Relaxed crystal structures

SrHgSiSe4 (Ama2), relaxed in r2SCAN+rVV10:
{"group": "Ama2", "cell": {"a": 10.766, "b": 10.667, "c": 6.631}, "sites": [["Sr", "4a", 0, 0, 0], ["Hg", "4b", 0.25, 0.1682, 0.436], ["Si", "4b", 0.25, 0.282, 0.9822], ["Se", "4b", 0.25, 0.0959, 0.8038], ["Se", "4b", 0.25, 0.4329, 0.7444], ["Se", "8c", 0.0785, 0.2751, 0.1855]]}

Cs2HgCl4 (Ama2), relaxed in r2SCAN+rVV10:
{"group": "Ama2", "cell": {"a": 11.185, "b": 11.006, "c": 8.171}, "sites": [["Cs", "4a", 0, 0, 0], ["Cs", "4b", 0.25, 0.2047, 0.4514], ["Hg", "4b", 0.25, 0.2859, 0.9726], ["Cl", "4b", 0.25, 0.0827, 0.8195], ["Cl", "4b", 0.25, 0.4387, 0.7411], ["Cl", "8c", 0.0598, 0.2978, 0.1336]]}

Li2HgCl4 (I-4), relaxed in r2SCAN+rVV10:
{"group": "I-4", "cell": {"a": 5.53, "c": 10.886}, "sites": [["Hg", "2a", 0, 0, 0], ["Li", "2b", 0, 0, 0.5], ["Li", "2c", 0, 0.5, 0.25], ["Cl", "8g", 0.2644, 0.2635, 0.1323]]}

Cs2HgCl4 (C2221), relaxed in r2SCAN+rVV10:
{"group": "C222_1", "cell": {"a": 7.688, "b": 11.921, "c": 10.782}, "sites": [["Cs", "4a", 0.0956, 0, 0], ["Cs", "4b", 0, 0.7113, 0.25], ["Hg", "4b", 0, 0.3447, 0.25], ["Cl", "8c", 0.1234, 0.2567, 0.4391], ["Cl", "8c", 0.2449, 0.0273, 0.7]]}

Rb2HgCl4 (Ama2), relaxed in r2SCAN+rVV10:
{"group": "Ama2", "cell": {"a": 10.714, "b": 10.601, "c": 7.829}, "sites": [["Rb", "4a", 0, 0, 0], ["Rb", "4b", 0.25, 0.2069, 0.4596], ["Hg", "4b", 0.25, 0.2822, 0.9767], ["Cl", "4b", 0.25, 0.0709, 0.8142], ["Cl", "4b", 0.25, 0.4447, 0.743], ["Cl", "8c", 0.0534, 0.2861, 0.151]]}

Cs2HgCl4 (Ama2), relaxed in r2SCAN+rVV10:
{"group": "Ama2", "cell": {"a": 11.009, "b": 11.96, "c": 7.937}, "sites": [["Cs", "4a", 0, 0, 0], ["Cs", "4b", 0.25, 0.2127, 0.4812], ["Hg", "4b", 0.25, 0.3566, 0.0435], ["Cl", "4b", 0.25, 0.0145, 0.7714], ["Cl", "4b", 0.25, 0.4461, 0.7625], ["Cl", "8c", 0.0561, 0.2693, 0.1414]]}

CsKHgCl4 (Ama2), relaxed in r2SCAN+rVV10:
{"group": "Ama2", "cell": {"a": 10.277, "b": 12.075, "c": 7.739}, "sites": [["K", "4a", 0, 0, 0], ["Cs", "4b", 0.25, 0.1977, 0.4866], ["Hg", "4b", 0.25, 0.3431, 0.0252], ["Cl", "4b", 0.25, -0.0123, 0.7794], ["Cl", "4b", 0.25, 0.4441, 0.7506], ["Cl", "8c", 0.055, 0.2376, 0.1272]]}

RbNaHgCl4 (Ama2), relaxed in r2SCAN+rVV10:
{"group": "Ama2", "cell": {"a": 9.485, "b": 11.507, "c": 7.499}, "sites": [["Na", "4a", 0, 0, 0], ["Rb", "4b", 0.25, 0.1948, 0.4879], ["Hg", "4b", 0.25, 0.3354, 0.0196], ["Cl", "4b", 0.25, 0.9884, 0.7912], ["Cl", "4b", 0.25, 0.4518, 0.7515], ["Cl", "8c", 0.0468, 0.2192, 0.1346]]}

CsRbHgCl4 (Ama2), relaxed in r2SCAN+rVV10:
{"group": "Ama2", "cell": {"a": 10.768, "b": 10.801, "c": 8.157}, "sites": [["Rb", "4a", 0, 0, 0], ["Cs", "4b", 0.25, 0.1981, 0.4502], ["Hg", "4b", 0.25, 0.2784, 0.9636], ["Cl", "4b", 0.25, 0.0667, 0.8197], ["Cl", "4b", 0.25, 0.4338, 0.7332], ["Cl", "8c", 0.0545, 0.2872, 0.1302]]}

CsRbHgCl4 (Ama2), relaxed in r2SCAN:
{"group": "Ama2", "cell": {"a": 10.842, "b": 11.254, "c": 8.281}, "sites": [["Rb", "4a", 0, 0, 0], ["Cs", "4b", 0.25, 0.1897, 0.4478], ["Hg", "4b", 0.25, 0.2755, 0.9552], ["Cl", "4b", 0.25, 0.0695, 0.8198], ["Cl", "4b", 0.25, 0.4265, 0.731], ["Cl", "8c", 0.0578, 0.2788, 0.1251]]}
